Relaxed surfaces of Ti2NbPd (P4/mmm)

Miller indices refer to the conventional cell with roughly a = 3.2 Å, c = 6.5 Å. A slab's termination, or an adsorbate's site, needn't be the most stable one. Unless it was free, the lattice is the bulk crystal's, which may come from another functional.

A (110) slab (4 Nb, 4 Pd and 8 Ti atoms), relaxed in RPBE:
16
Lattice="4.5733 0 0 0 6.511 0 0 0 21.64" pbc="T T F"
Nb 2.287 0 7.472
Ti 0 1.602 7.462
Pd 2.287 3.256 7.521
Ti 0 4.909 7.462
Nb 0 0 9.656
Ti 2.287 1.621 9.678
Pd 0 3.256 9.671
Ti 2.287 4.89 9.678
Nb 2.287 0 11.984
Ti 0 1.621 11.962
Pd 2.287 3.256 11.969
Ti 0 4.89 11.962
Pd 0 3.256 14.119
Nb 0 0 14.168
Ti 2.287 1.602 14.178
Ti 2.287 4.909 14.178

A (110) slab with H added as an adsorbate (1 H, 8 Nb, 8 Pd and 16 Ti atoms), relaxed in RPBE with the first 16 atoms held:
33
Lattice="4.5733 6.511 0 -4.5733 6.511 0 0 0 21.64" pbc="T T F"
Ti 0 1.602 6.212
Ti 0 4.909 6.212
Nb -2.287 6.511 6.222
Nb 2.287 6.511 6.222
Ti 0 8.113 6.212
Ti 0 11.42 6.212
Pd -2.287 3.256 6.271
Pd 2.287 3.256 6.271
Nb 0 0 8.406
Pd 0 3.256 8.421
Ti -2.287 4.89 8.428
Ti 2.287 4.89 8.428
Nb 0 6.511 8.406
Ti -2.287 8.132 8.428
Ti 2.287 8.132 8.428
Pd 0 9.767 8.421
Ti 0.009 1.62 10.718
Pd -2.274 3.258 10.717
Ti 0.011 4.879 10.71
Nb -2.267 6.511 10.747
Nb 2.284 6.511 10.736
Ti 0.011 8.143 10.71
Pd -2.274 9.764 10.717
Ti 0.009 11.402 10.718
Pd 0.043 3.263 12.864
Ti 2.334 4.882 12.929
Nb -4.519 6.511 12.911
Nb 0.09 6.511 12.9
Ti 2.334 8.14 12.929
Pd 0.043 9.759 12.864
Ti -2.238 4.947 12.962
Ti -2.238 8.075 12.962
H -2.812 6.511 14.067

A (110) slab with H added as an adsorbate (1 H, 8 Nb, 8 Pd and 16 Ti atoms), relaxed in RPBE with the first 16 atoms held:
33
Lattice="4.5733 6.511 0 -4.5733 6.511 0 0 0 21.64" pbc="T T F"
Ti 0 1.602 6.212
Ti 0 4.909 6.212
Nb -2.287 6.511 6.222
Nb 2.287 6.511 6.222
Ti 0 8.113 6.212
Ti 0 11.42 6.212
Pd -2.287 3.256 6.271
Pd 2.287 3.256 6.271
Nb 0 0 8.406
Pd 0 3.256 8.421
Ti -2.287 4.89 8.428
Ti 2.287 4.89 8.428
Nb 0 6.511 8.406
Ti -2.287 8.132 8.428
Ti 2.287 8.132 8.428
Pd 0 9.767 8.421
Ti -0.006 1.62 10.721
Pd 2.287 3.262 10.703
Ti 0.006 4.891 10.721
Nb -2.287 6.511 10.73
Nb 2.287 6.511 10.734
Ti 0.006 8.131 10.721
Pd 2.287 9.76 10.703
Ti -0.006 11.402 10.721
Pd 0 3.256 12.867
Ti -2.287 4.9 12.917
Ti 2.287 4.923 12.931
Nb -4.539 6.511 12.934
Nb -0.034 6.511 12.934
Ti -2.287 8.122 12.917
Ti 2.287 8.099 12.931
Pd 0 9.767 12.867
H -2.287 6.511 14.052

A (110) slab with N added as an adsorbate (1 N, 8 Nb, 8 Pd and 16 Ti atoms), relaxed in RPBE with the first 16 atoms held:
33
Lattice="4.5733 6.511 0 -4.5733 6.511 0 0 0 21.64" pbc="T T F"
Ti 0 1.602 6.212
Ti 0 4.909 6.212
Nb -2.287 6.511 6.222
Nb 2.287 6.511 6.222
Ti 0 8.113 6.212
Ti 0 11.42 6.212
Pd -2.287 3.256 6.271
Pd 2.287 3.256 6.271
Nb 0 0 8.406
Pd 0 3.256 8.421
Ti -2.287 4.89 8.428
Ti 2.287 4.89 8.428
Nb 0 6.511 8.406
Ti -2.287 8.132 8.428
Ti 2.287 8.132 8.428
Pd 0 9.767 8.421
Ti -0.024 1.634 10.703
Pd 2.287 3.268 10.666
Ti 0.024 4.877 10.703
Ti 0.024 8.145 10.703
Pd 2.287 9.754 10.666
Ti -0.024 11.388 10.703
Nb -2.287 6.511 10.848
Nb 2.287 6.511 10.781
Pd -0.001 3.256 12.881
Nb -4.473 6.511 12.883
Nb -0.102 6.511 12.883
Pd -0.001 9.767 12.881
Ti -2.288 4.59 12.956
Ti 2.286 5.011 13.024
Ti 2.286 8.011 13.024
Ti -2.288 8.432 12.956
N -2.288 6.511 13.215
